Relaxed point defects in SrGeP2O8 (C2/c)

Each is one defect in a periodic cell, named by the atoms that it adds and removes. Nearby atoms may have rearranged, and its site needn't be the most stable one. Unless it was free, the lattice is the bulk crystal's, which may come from another functional.

F in place of one O atom (FGe10O79P20Sr10, atomic moments summing to 0.9 μB), loosely relaxed in HSE06:
120
Lattice="-8.1205 7.615 0.0129 4.7595 7.615 7.1341 3.3609 10.1534 -7.147" pbc="T T T"
O 0.354 12.576 -6.448
O -1.811 13.883 -5.717
P 0.181 11.412 -5.438
Sr 2.477 8.485 -5.341
P -3.26 13.888 -5.281
P -3.306 18.883 -5.306
Sr 2.374 13.971 -5.191
O -1.305 16.423 -5.054
O -1.278 11.359 -5.03
O 4.227 12.446 -4.659
O -3.588 17.567 -4.594
O -3.544 12.561 -4.53
O 1.184 16.508 -4.39
O 1.18 11.62 -4.34
O -3.442 15.05 -4.267
Ge -2.381 11.408 -3.576
Ge -2.373 16.455 -3.573
O -1.322 12.819 -2.874
O -1.35 17.902 -2.941
O -1.279 7.738 -2.84
O 2.153 8.754 -2.796
O -5.947 11.309 -2.8
O 2.097 13.944 -2.682
O -1.207 10.252 -2.642
O -1.205 15.314 -2.641
O -1.038 20.346 -2.494
O -3.479 11.498 -2.112
O -3.494 16.586 -2.148
O 4.589 14.086 -2.02
P -1.489 8.934 -1.874
P -1.515 13.991 -1.882
P -1.475 19.025 -1.86
Sr 0.854 6.625 -1.778
Sr 0.835 11.698 -1.772
Sr 0.846 16.706 -1.761
P 3.179 8.93 -1.715
P -4.935 11.47 -1.701
P 3.19 19.055 -1.697
P 3.151 14.044 -1.609
O -2.95 8.947 -1.471
O -2.972 14.047 -1.481
O -2.953 19.128 -1.489
O 5.176 16.594 -1.417
O 2.885 10.264 -0.981
O 2.867 20.403 -0.987
O -5.207 7.718 -0.921
O -5.229 12.79 -0.943
O -0.478 8.817 -0.774
O -0.5 13.843 -0.788
O 2.859 15.354 -0.82
O -0.502 3.611 -0.718
O 3.007 7.762 -0.713
O -5.137 10.279 -0.723
O 2.947 12.82 -0.671
O 3.015 17.918 -0.66
O -0.542 18.662 -0.738
O -0.476 24.023 -0.731
Ge -4.047 8.911 -0.011
Ge 4.063 11.432 -0.043
Ge -4.054 13.956 -0.003
Ge 4.076 16.514 0.046
F -7.531 8.553 0.519
O 0.49 6.572 0.748
O -2.938 12.58 0.657
O 5.132 15.09 0.736
O -3.014 17.622 0.651
O -3.003 7.534 0.755
O 0.504 11.549 0.796
O 0.528 16.54 0.805
O 0.473 21.655 0.769
O -2.945 5.018 0.852
O -2.871 10.062 0.898
O 5.236 12.583 0.913
O -2.882 15.126 0.917
O 5.26 17.685 0.976
O 2.95 6.287 1.428
O -5.239 8.838 1.424
O 2.979 11.327 1.439
O 3.003 16.438 1.529
P -3.214 6.306 1.671
P -3.149 11.402 1.653
P 4.953 13.889 1.7
P -3.175 16.458 1.651
Sr -0.82 18.756 1.747
Sr -0.819 8.678 1.788
Sr -0.796 13.714 1.758
P 1.493 6.354 1.85
P 1.533 11.385 1.878
P 1.536 16.431 1.908
O 3.519 8.801 2.131
O -4.59 11.388 2.06
O 3.508 13.851 2.145
O 1.141 5.062 2.602
O 1.235 10.063 2.635
O -2.106 11.537 2.73
O 1.254 15.113 2.677
O -2.114 16.627 2.707
O 5.983 14.019 2.786
O 1.338 7.525 2.859
O 1.352 12.552 2.883
O 1.305 17.621 2.878
Ge 2.393 3.863 3.598
Ge 2.395 8.897 3.58
Ge 2.415 13.94 3.606
O 3.474 10.303 4.26
O -4.639 12.887 4.308
O -1.178 13.92 4.332
O -1.178 8.691 4.358
O 3.562 7.755 4.557
O 3.581 12.787 4.584
O 1.283 8.96 5.034
O 1.298 14.024 5.052
Sr -2.426 16.761 5.128
P 3.272 6.422 5.309
P 3.275 11.438 5.301
Sr -2.523 11.715 5.311
P -0.165 14.016 5.438
O 1.802 11.47 5.661
O -0.398 12.815 6.389
Ge 0.674 11.407 7.093

F in place of one O atom (FGe10O79P20Sr10, charge -1), relaxed in HSE06:
120
Lattice="-8.1205 7.615 0.0129 4.7595 7.615 7.1341 3.3609 10.1534 -7.147" pbc="T T T"
Ge -0.7 13.952 -7.12
F 2.671 11.216 -6.65
O 0.288 12.517 -6.435
O -1.83 13.883 -5.685
Sr 2.554 8.88 -5.463
P 0.083 11.345 -5.45
Sr 2.517 13.452 -5.393
P -3.288 13.942 -5.269
O -1.384 11.339 -5.058
O -1.197 16.393 -5.03
O -3.433 17.688 -4.634
O -3.598 12.621 -4.497
O 4.761 12.541 -4.371
O 1.063 11.49 -4.324
O -3.452 15.127 -4.29
O 1.259 16.586 -4.333
Ge -2.424 11.437 -3.575
Ge -2.364 16.536 -3.622
O -1.293 7.749 -2.864
O -1.331 12.831 -2.885
O 2.172 8.821 -2.815
O 2.164 13.761 -2.818
O -1.287 17.902 -2.843
O -1.229 10.26 -2.664
O -5.967 11.275 -2.715
O -1.216 15.341 -2.648
O -1.193 20.417 -2.627
O 4.63 14.031 -2.188
O -3.475 16.617 -2.156
O -3.486 11.487 -2.1
P -1.473 8.941 -1.888
P -1.506 14.016 -1.899
P -1.483 19.092 -1.87
Sr 0.881 6.613 -1.818
Sr 0.817 11.664 -1.775
Sr 0.815 16.765 -1.79
P 3.2 8.95 -1.73
P 3.187 13.976 -1.743
P 3.173 19.086 -1.719
P -4.935 11.436 -1.642
O -2.96 14.052 -1.472
O 5.167 16.563 -1.458
O -2.917 8.951 -1.429
O -2.937 19.128 -1.442
O 2.871 15.319 -1.018
O 2.889 20.411 -0.962
O 2.908 10.262 -0.943
O -5.214 12.781 -0.908
O -0.462 23.935 -0.859
O -0.453 3.701 -0.767
O -5.166 7.707 -0.839
O 3.015 7.757 -0.753
O -0.427 8.823 -0.819
O -0.485 13.854 -0.809
O -0.471 18.94 -0.769
O 3.017 12.837 -0.704
O 2.968 17.893 -0.745
O -5.069 10.276 -0.626
Ge 4.073 11.429 -0.005
Ge -4.043 13.972 -0.006
Ge 4.017 16.471 -0.034
Ge -3.947 8.879 0.071
O 0.53 6.525 0.741
O -2.864 7.421 0.693
O -2.937 12.592 0.686
O 5.094 15.083 0.669
O -2.987 17.645 0.724
O 0.491 11.554 0.793
O 0.401 16.554 0.811
O 0.472 21.709 0.76
O -2.745 10.104 0.931
O 5.231 12.593 0.947
O -2.886 15.149 0.934
O -2.841 4.916 0.977
O 5.106 17.62 0.962
O 2.984 6.293 1.439
O 2.88 16.391 1.399
O 2.962 11.358 1.451
O -4.826 8.807 1.65
P -3.102 6.263 1.708
P -6.396 8.864 1.687
P -3.105 11.416 1.685
P 4.936 13.929 1.687
P -3.179 16.462 1.714
P 1.522 6.304 1.844
Sr -0.789 8.595 1.777
Sr -0.833 13.757 1.801
Sr -0.882 18.777 1.844
P 1.511 11.386 1.881
P 1.449 16.437 1.88
O 3.48 8.817 2.106
O -4.558 11.37 2.094
O 3.48 13.888 2.119
O 1.22 4.955 2.54
O 1.224 10.051 2.624
O 1.2 15.122 2.669
O -2.109 11.615 2.792
O 5.951 14.088 2.775
O -2.172 16.602 2.811
O 1.329 7.456 2.872
O 1.321 12.552 2.887
O 1.27 17.629 2.856
Ge -5.732 11.392 3.511
Ge 2.391 8.877 3.571
Ge 2.394 13.954 3.584
O -4.707 12.821 4.22
O -1.203 8.794 4.332
O 3.458 10.27 4.299
O -1.173 13.897 4.407
O 3.543 7.697 4.493
O 3.563 12.781 4.519
O 1.268 8.953 5.012
O 1.307 14.034 5.052
P 3.244 6.36 5.222
P 3.277 11.455 5.281
Sr -2.517 11.69 5.354
P -0.143 14.02 5.492
O 1.826 11.485 5.715
Sr -2.633 16.646 5.661
O -0.342 12.822 6.457

In in place of one Sr atom (Ge10InO80P20Sr9, charge +1), loosely relaxed in r2SCAN:
120
Lattice="-8.1205 7.615 0.0129 4.7595 7.615 7.1341 3.3609 10.1534 -7.147" pbc="T T T"
Ge -0.66 13.989 -7.065
O 0.466 12.564 -6.448
O -1.731 13.872 -5.602
P 0.248 11.366 -5.466
Sr 2.528 8.52 -5.397
In 2.532 13.367 -5.359
P -3.211 13.902 -5.252
P -3.313 18.984 -5.269
O -1.181 11.348 -4.992
O -1.26 16.412 -5.03
O -3.594 17.64 -4.558
O -3.524 12.561 -4.527
O 1.354 11.619 -4.432
O 4.59 12.557 -4.29
O 1.193 16.765 -4.296
O -3.434 15.071 -4.25
Ge -2.366 11.421 -3.569
Ge -2.374 16.487 -3.577
O 2.254 13.857 -3.07
O -1.286 7.75 -2.862
O -1.303 12.833 -2.871
O -1.34 17.928 -2.92
O 2.159 8.749 -2.824
O -5.966 11.295 -2.787
O -1.242 20.427 -2.697
O -1.202 10.257 -2.646
O -1.195 15.346 -2.612
O 4.649 14.076 -2.183
O -3.479 11.501 -2.114
O -3.486 16.594 -2.129
P -1.496 8.935 -1.872
P -1.5 14.009 -1.868
P 3.171 14.021 -1.852
P -1.539 19.108 -1.926
Sr 0.868 6.649 -1.801
Sr 0.808 16.845 -1.769
P 3.176 8.925 -1.728
P -4.938 11.464 -1.698
Sr 0.767 11.627 -1.696
P 3.204 19.118 -1.655
O -2.955 8.963 -1.464
O -2.96 14.048 -1.457
O 5.157 16.583 -1.485
O -3.002 19.134 -1.518
O 2.838 15.34 -1.09
O -5.241 7.725 -0.951
O 2.854 10.26 -0.986
O -5.245 12.799 -0.954
O 2.929 12.842 -0.864
O 2.929 20.425 -0.857
O -0.466 8.826 -0.784
O -0.474 13.831 -0.779
O -0.52 18.966 -0.825
O -0.489 23.904 -0.826
O 2.995 7.765 -0.71
O -5.13 10.286 -0.7
O 2.999 17.917 -0.68
O -0.569 3.706 -0.517
Ge 4.025 11.423 -0.069
Ge -4.062 8.869 -0.008
Ge -4.076 13.956 -0.002
Ge 4.041 16.477 -0.049
O 5.083 15.064 0.639
O 0.464 6.609 0.748
O -3.002 7.427 0.663
O -3.01 12.534 0.67
O -3.026 17.618 0.651
O 0.351 1.471 0.823
O 0.471 16.6 0.795
O 0.556 21.68 0.766
O 0.437 11.529 0.86
O 5.195 12.574 0.867
O 5.272 17.644 0.938
O -2.913 10.018 0.955
O -2.914 15.113 0.958
O -2.766 4.92 1.118
O 2.924 6.265 1.44
O -5.24 8.808 1.417
O 2.937 11.37 1.403
O 2.961 16.383 1.416
P -3.219 11.369 1.675
P 4.925 13.891 1.65
P -3.194 16.465 1.68
P -3.143 6.322 1.751
P 1.456 6.327 1.835
Sr -0.832 8.675 1.807
Sr -0.854 13.7 1.808
Sr -0.848 18.784 1.765
P 1.507 11.379 1.91
P 1.509 16.435 1.874
O -4.696 11.333 2.044
O 3.482 8.843 2.143
O 3.492 13.848 2.143
O 1.093 4.914 2.463
O 1.224 15.112 2.645
O 1.247 10.045 2.673
O 5.988 14.041 2.705
O -2.22 11.534 2.785
O -2.146 16.634 2.751
O 1.321 7.424 2.935
O 1.348 12.536 2.933
O 1.348 17.625 2.86
Ge 2.351 3.834 3.492
Ge 2.398 8.874 3.613
Ge 2.405 13.95 3.611
O -4.719 12.863 4.172
O -1.193 8.863 4.407
O 3.498 10.296 4.42
O -1.172 13.768 4.398
O 3.581 7.724 4.531
O 3.605 12.791 4.632
O 1.303 8.978 5.072
O 1.304 14.041 5.063
P 3.251 6.366 5.227
Sr -2.505 11.619 5.343
Sr -2.465 16.737 5.285
P 3.265 11.48 5.402
P -0.153 13.983 5.484
O 1.79 11.544 5.739
O -0.318 12.861 6.547

In in place of one Sr atom (Ge20InO160P40Sr19, charge -1), relaxed in r2SCAN:
240
Lattice="4.7595 -12.6917 7.1341 4.7595 12.6917 7.1341 -6.7218 0 14.2939" pbc="T T T"
O 1.235 -0.118 2.649
O 1.314 -2.679 2.891
O 1.375 2.358 2.895
Ge 2.375 3.799 3.569
O 1.24 3.873 5.021
O 1.292 -1.194 5.053
P 3.28 -8.836 5.206
P 3.249 -3.771 5.254
P 3.264 1.315 5.27
P 3.27 6.391 5.27
P -0.17 -1.219 5.459
O 1.788 -3.728 5.663
O 1.807 1.344 5.691
O 1.811 6.424 5.69
O -0.472 0.111 6.213
O -0.374 -2.392 6.462
O -0.35 2.681 6.517
Ge 0.69 -3.805 7.136
Ge 0.707 1.268 7.158
Ge 0.716 6.352 7.162
O 1.743 -5.2 7.815
O 1.774 -0.145 7.84
O 1.791 4.934 7.845
O 5.24 -1.164 7.91
O 5.229 3.92 7.9
O 5.239 9.028 7.914
O 1.802 -7.677 8.029
O 1.875 -2.648 8.078
O 1.894 2.425 8.103
O 1.886 7.513 8.098
O -0.416 -3.879 8.605
O -0.388 1.179 8.631
P 1.525 -6.379 8.814
P 1.578 -1.323 8.837
P 1.591 3.76 8.845
P 1.579 8.854 8.835
In 3.918 -9.064 8.924
Sr 3.918 -4.115 8.921
Sr 3.919 0.993 8.921
Sr 3.918 6.09 8.921
Sr 3.919 11.248 8.921
P -1.85 1.224 9.035
O 0.061 -6.408 9.227
O 0.117 -1.354 9.25
O 0.129 3.729 9.254
O 5.944 2.425 9.741
O 5.949 7.515 9.744
O 6.034 -7.675 9.818
O 5.962 -2.646 9.765
O -2.157 -0.105 9.789
O 2.526 -6.187 9.917
O 2.597 -1.164 9.932
O 2.608 3.922 9.942
O 2.596 9.028 9.928
O 6.093 -5.198 10.026
O -2.059 -2.672 10.03
O 6.063 -0.144 10.002
O -2.043 2.399 10.037
O 6.044 4.935 9.995
Ge -0.978 -1.273 10.718
Ge -0.97 3.807 10.719
Ge 7.12 6.352 10.679
O 0.081 -4.942 11.401
O 0.099 0.136 11.401
O 0.102 5.222 11.402
O 3.571 -3.944 11.493
O 3.551 1.147 11.479
O 3.544 6.249 11.476
O 3.571 11.308 11.499
O 3.447 -8.978 11.643
O 0.175 -7.51 11.647
O 0.198 -2.439 11.654
O 0.21 2.641 11.651
O 0.202 7.728 11.65
O 6.05 -3.727 12.179
O -2.068 -1.195 12.188
O 6.032 1.345 12.151
O -2.048 3.887 12.198
O 6.027 6.424 12.151
P -0.131 -8.84 12.398
P -0.104 -3.772 12.406
P 8.008 -1.219 12.384
P -0.092 1.31 12.404
P -0.093 6.396 12.403
Sr 2.243 -11.14 12.473
Sr 2.259 -6.146 12.464
Sr 2.239 -1.017 12.496
Sr 2.238 4.07 12.501
Sr 2.241 9.157 12.49
P 4.56 -8.838 12.635
P 4.588 -3.77 12.588
P -3.53 -1.22 12.599
P 4.574 1.315 12.572
P 4.568 6.391 12.571
O -1.565 -3.73 12.82
O 6.546 -1.192 12.791
O -1.55 1.343 12.822
O 6.601 3.875 12.824
O -1.552 6.428 12.82
O 4.277 -2.433 13.329
O -3.823 0.112 13.343
O 4.275 2.656 13.306
O 4.27 7.722 13.33
O 4.305 -7.5 13.398
O 0.875 -8.998 13.505
O 0.917 -3.934 13.498
O 0.931 1.148 13.494
O 0.93 6.24 13.495
O 0.904 11.303 13.496
O 4.399 -4.934 13.601
O -3.727 -2.391 13.605
O 4.373 0.143 13.575
O -3.713 2.681 13.605
O 4.37 5.202 13.551
Ge -2.661 -3.806 14.288
Ge 5.448 -1.267 14.266
Ge -2.648 1.266 14.292
Ge 5.462 3.799 14.273
Ge -2.647 6.347 14.291
O 6.459 2.354 14.943
O -1.593 -5.221 14.965
O 6.523 -2.68 14.951
O -1.57 -0.154 14.969
O -6.155 1.278 15.038
O -1.569 4.937 14.974
O 1.887 -11.306 15.077
O 1.896 -6.235 15.069
O 1.859 -1.161 15.068
O 1.849 3.922 15.069
O 1.865 9.01 15.068
O -1.497 -7.726 15.222
O -1.476 -2.655 15.228
O 6.602 -0.12 15.199
O -1.46 2.434 15.218
O -1.463 7.52 15.218
O 4.339 -1.357 15.731
O 4.329 3.728 15.727
O 4.379 -6.413 15.771
O -3.763 -3.878 15.753
O -3.701 1.175 15.777
P -1.8 -6.392 15.969
P -1.77 -1.32 15.979
P 6.29 1.208 15.968
P -1.764 3.762 15.979
P -1.772 8.846 15.976
Sr 0.558 -9.146 16.067
Sr 0.557 -4.084 16.069
Sr 0.557 1.009 16.068
Sr 0.558 6.088 16.068
Sr 0.558 11.179 16.068
P 2.915 -6.392 16.166
P 2.884 -1.321 16.158
P -5.177 1.208 16.168
P 2.878 3.762 16.157
P 2.888 8.846 16.16
O -3.266 -6.411 16.362
O 4.877 -3.879 16.382
O -3.225 -1.357 16.405
O 4.813 1.174 16.359
O -3.216 3.73 16.407
O 2.612 -7.726 16.914
O 2.59 -2.655 16.909
O 2.574 2.434 16.919
O 2.578 7.52 16.919
O -0.771 -11.306 17.059
O -0.783 -6.234 17.067
O -0.745 -1.161 17.069
O 7.267 1.284 17.099
O -0.735 3.922 17.067
O -0.75 9.01 17.067
O 2.708 -5.222 17.171
O 2.684 -0.154 17.168
O 2.683 4.937 17.162
Ge 3.776 -3.806 17.848
Ge 3.762 1.266 17.844
Ge 3.761 6.348 17.846
Ge -4.333 -1.268 17.871
O -3.284 -4.935 18.534
O 4.841 -2.392 18.531
O 4.827 2.68 18.531
O 0.242 -8.998 18.63
O 0.198 -3.934 18.638
O -3.256 0.14 18.564
O 0.184 1.148 18.642
O -3.253 5.201 18.586
O 0.185 6.24 18.641
O 0.211 11.303 18.639
O -3.19 -7.5 18.732
O -3.161 -2.434 18.807
O 4.939 0.112 18.792
O -3.16 2.653 18.826
O -3.154 7.721 18.804
O 2.68 -3.731 19.316
O 2.666 1.343 19.315
O 2.667 6.428 19.317
P 4.645 -1.22 19.536
Sr -1.123 -1.019 19.64
Sr -1.123 4.068 19.635
Sr -1.126 9.157 19.646
Sr -1.127 -11.14 19.664
P 1.247 -8.84 19.738
Sr -1.147 -6.15 19.673
P 1.218 -3.773 19.731
P 1.208 1.31 19.733
P 1.208 6.396 19.733
O 3.183 -1.196 19.948
O 3.164 3.888 19.939
O -2.325 -8.973 20.489
O 0.94 -7.51 20.488
O 0.917 -2.439 20.483
O 0.906 2.641 20.486
O 0.913 7.728 20.486
O -2.455 -3.944 20.642
O -2.455 11.308 20.637
O 1.034 -4.943 20.736
O 1.016 0.136 20.735
O -2.434 1.15 20.657
O 1.013 5.221 20.734
O -2.429 6.25 20.66
Ge 2.093 -1.273 21.418
Ge 2.085 3.807 21.417
O 3.175 -2.673 22.105
O 3.159 2.399 22.1
O -1.413 -6.188 22.22
O 3.273 -0.105 22.346
O 1.053 -6.409 22.909
O 0.998 -1.354 22.886
O 0.986 3.73 22.882
P 2.966 1.224 23.101
P -0.412 -6.379 23.324
P -0.463 -1.322 23.299
P -0.476 3.76 23.291
P -0.465 8.855 23.301
O 1.531 -3.879 23.531
O 1.504 1.179 23.505
Ge 0.425 -3.805 24.999
Ge 0.409 1.268 24.979
O 1.467 2.679 25.622
O 1.489 -2.393 25.674
O 1.588 0.11 25.923

In in place of one Sr atom (Ge20InO160P40Sr19, atomic moments summing to 0.8 μB), relaxed in r2SCAN:
240
Lattice="4.7595 -12.6917 7.1341 4.7595 12.6917 7.1341 -6.7218 0 14.2939" pbc="T T T"
O 1.187 -0.113 2.621
O 1.308 -2.685 2.885
O 1.297 2.39 2.904
Ge 2.387 -6.348 3.579
Ge 2.375 -1.269 3.567
Ge 2.371 3.827 3.556
O 1.276 -1.184 5.032
O 1.282 3.897 5.027
P 3.25 1.324 5.248
P 3.262 -8.838 5.279
P 3.254 -3.754 5.256
P 3.254 6.395 5.254
P -0.183 -1.223 5.451
O 1.794 -3.721 5.671
O 1.791 1.354 5.668
O 1.794 6.428 5.669
O -0.484 0.111 6.2
O -0.373 2.686 6.444
O -0.373 -2.394 6.456
Ge 0.701 -3.808 7.143
Ge 0.696 1.271 7.136
O 1.761 -5.231 7.806
O 1.766 -0.14 7.821
O 1.761 4.934 7.816
O 5.267 -6.17 7.907
O 5.241 -1.143 7.924
O 5.243 3.928 7.929
O 5.241 8.99 7.924
O 5.188 -11.275 7.955
O 1.885 -7.727 8.106
O 1.876 -2.645 8.081
O 1.872 2.432 8.075
O 1.872 7.501 8.075
O -0.4 -3.883 8.61
O -0.402 1.196 8.604
P 1.572 -6.386 8.838
P 1.574 -1.311 8.828
P 1.569 3.765 8.824
P 1.572 8.832 8.827
In 3.923 -9.369 8.944
Sr 3.919 -4.092 8.922
Sr 3.919 1.012 8.923
Sr 3.918 6.085 8.922
Sr 3.92 11.121 8.922
P -1.861 1.227 9.024
O 0.104 -6.424 9.24
O 0.114 -1.344 9.245
O 0.11 3.731 9.243
O 5.952 -7.725 9.743
O 5.961 -2.645 9.765
O -2.161 -0.105 9.775
O 5.964 2.432 9.769
O 5.965 7.502 9.769
O 2.652 -11.269 9.888
O 2.567 -6.169 9.94
O 2.595 -1.142 9.921
O 2.593 3.929 9.915
O 2.595 8.989 9.92
O 6.076 -5.23 10.039
O -2.053 -2.678 10.031
O 6.071 -0.14 10.023
O -2.054 2.398 10.029
O 6.075 4.935 10.026
Ge -0.981 -6.344 10.713
Ge 7.137 -3.807 10.702
Ge -0.983 -1.265 10.714
Ge 7.141 1.272 10.708
Ge -0.984 3.81 10.714
O 0.082 -4.927 11.401
O 0.088 0.147 11.398
O 0.088 5.22 11.398
O 3.565 -9.026 11.46
O 3.561 -3.904 11.497
O 3.563 1.164 11.505
O 3.562 6.224 11.498
O 3.554 11.306 11.491
O 0.197 -7.501 11.655
O 0.192 -2.424 11.654
O 0.195 2.651 11.652
O 0.196 7.724 11.653
O 6.045 -3.721 12.175
O -2.083 -1.186 12.183
O 6.047 1.354 12.177
O -2.081 3.89 12.183
O 6.044 6.429 12.175
P -0.101 -8.832 12.407
P -0.111 -3.756 12.405
P 8.021 -1.222 12.394
P -0.107 1.318 12.402
P -0.106 6.391 12.404
Sr 2.235 -11.154 12.508
Sr 2.238 -6.063 12.482
Sr 2.243 -1.004 12.491
Sr 2.245 4.066 12.494
Sr 2.237 9.14 12.5
P 4.58 -8.84 12.563
P 4.584 -3.753 12.588
P -3.542 -1.223 12.598
P 4.588 1.325 12.597
P 4.584 6.394 12.59
O -1.571 -3.723 12.82
O 6.561 -1.184 12.814
O -1.568 1.352 12.816
O 6.56 3.899 12.819
O -1.564 6.427 12.822
O 4.268 -7.505 13.307
O 4.284 -2.422 13.345
O -3.846 0.112 13.347
O 4.288 2.657 13.347
O 4.28 7.73 13.333
O 0.923 -8.995 13.498
O 0.911 -3.915 13.497
O 0.913 1.156 13.497
O 0.918 6.228 13.495
O 0.921 11.305 13.498
O 4.387 -4.928 13.589
O -3.736 -2.393 13.605
O 4.398 0.152 13.604
O -3.736 2.684 13.599
O 4.39 5.228 13.601
Ge 5.45 -6.348 14.264
Ge -2.664 -3.805 14.289
Ge 5.463 -1.268 14.278
Ge -2.667 1.273 14.281
Ge 5.469 3.826 14.288
O 6.539 2.389 14.937
O -1.593 -5.216 14.975
O 6.53 -2.685 14.96
O -1.603 -0.136 14.972
O -1.592 4.933 14.972
O 1.876 -11.303 15.066
O 1.871 -6.226 15.068
O 1.888 -1.143 15.07
O 1.886 3.922 15.068
O 1.877 9.001 15.069
O -1.483 -7.719 15.227
O -1.49 -2.641 15.228
O 6.653 -0.113 15.227
O -1.492 2.427 15.227
O -1.482 7.509 15.228
O 4.354 -6.428 15.732
O 4.371 -1.341 15.75
O -3.79 1.197 15.738
O -3.757 -3.888 15.76
O 4.367 3.723 15.751
P -1.782 -6.388 15.981
P -1.794 -1.309 15.976
P 6.353 1.23 15.953
P -1.791 3.762 15.976
P -1.786 8.84 15.978
Sr 0.557 -9.136 16.07
Sr 0.557 -4.064 16.07
Sr 0.558 1.011 16.069
Sr 0.558 6.086 16.069
Sr 0.557 11.159 16.07
P 2.897 -6.389 16.156
P 2.91 -1.308 16.162
P -5.236 1.227 16.184
P 2.907 3.762 16.162
P 2.901 8.84 16.161
O -3.241 -6.426 16.403
O 4.872 -3.888 16.378
O -3.256 -1.341 16.389
O 4.908 1.198 16.403
O -3.252 3.724 16.387
O 2.598 -7.719 16.911
O 2.605 -2.64 16.911
O 2.608 2.427 16.911
O 2.597 7.509 16.912
O -0.762 -11.302 17.074
O -0.758 -6.225 17.071
O -0.773 -1.143 17.069
O -0.77 3.922 17.07
O -0.763 9.001 17.07
O 2.709 -5.217 17.162
O 2.719 -0.135 17.166
O 2.707 4.932 17.166
Ge 3.779 -3.806 17.849
Ge 3.783 1.274 17.858
O -3.271 -4.929 18.549
O 4.852 -2.394 18.534
O -3.281 0.151 18.536
O 4.853 2.684 18.54
O -3.272 5.227 18.538
O 0.196 -8.996 18.64
O 0.203 -3.916 18.641
O 0.204 1.156 18.641
O 0.199 6.228 18.643
O 0.196 11.304 18.64
O -3.153 -7.505 18.823
O -3.168 -2.423 18.794
O 4.962 0.111 18.792
O -3.172 2.655 18.79
O -3.164 7.73 18.805
O 2.686 -3.724 19.318
O 2.684 1.351 19.323
O 2.681 6.426 19.317
P 4.658 -1.224 19.541
Sr -1.124 -11.15 19.635
Sr -1.127 -1.005 19.648
Sr -1.128 4.066 19.645
Sr -1.121 9.141 19.639
P 1.219 -8.832 19.732
Sr -1.125 -6.071 19.658
P 1.226 -3.757 19.733
P 1.224 1.318 19.736
P 1.222 6.391 19.735
O 3.199 -1.186 19.957
O 3.198 3.89 19.957
O 0.92 -7.501 20.483
O 0.923 -2.424 20.483
O 0.921 2.651 20.485
O 0.919 7.724 20.485
O -2.443 -3.906 20.641
O -2.447 1.164 20.633
O -2.446 6.225 20.641
O -2.439 11.306 20.647
O -2.439 -9.021 20.669
O 1.033 -4.927 20.738
O 1.028 0.147 20.741
O 1.028 5.221 20.741
Ge 2.096 -6.343 21.425
Ge 2.098 -1.265 21.425
Ge 2.1 3.81 21.424
O 3.168 -2.679 22.107
O 3.169 2.398 22.11
O 3.276 -0.106 22.365
O 1.009 -6.424 22.897
O 1 -1.344 22.893
O 1.004 3.731 22.894
P 2.976 1.227 23.115
P -0.458 -6.385 23.302
P -0.459 -1.311 23.311
P -0.455 3.765 23.314
P -0.457 8.832 23.311
O 1.514 -3.883 23.528
O 1.517 1.196 23.534
O 1.489 -2.393 25.683
O 1.488 2.686 25.692
O 1.6 0.111 25.938
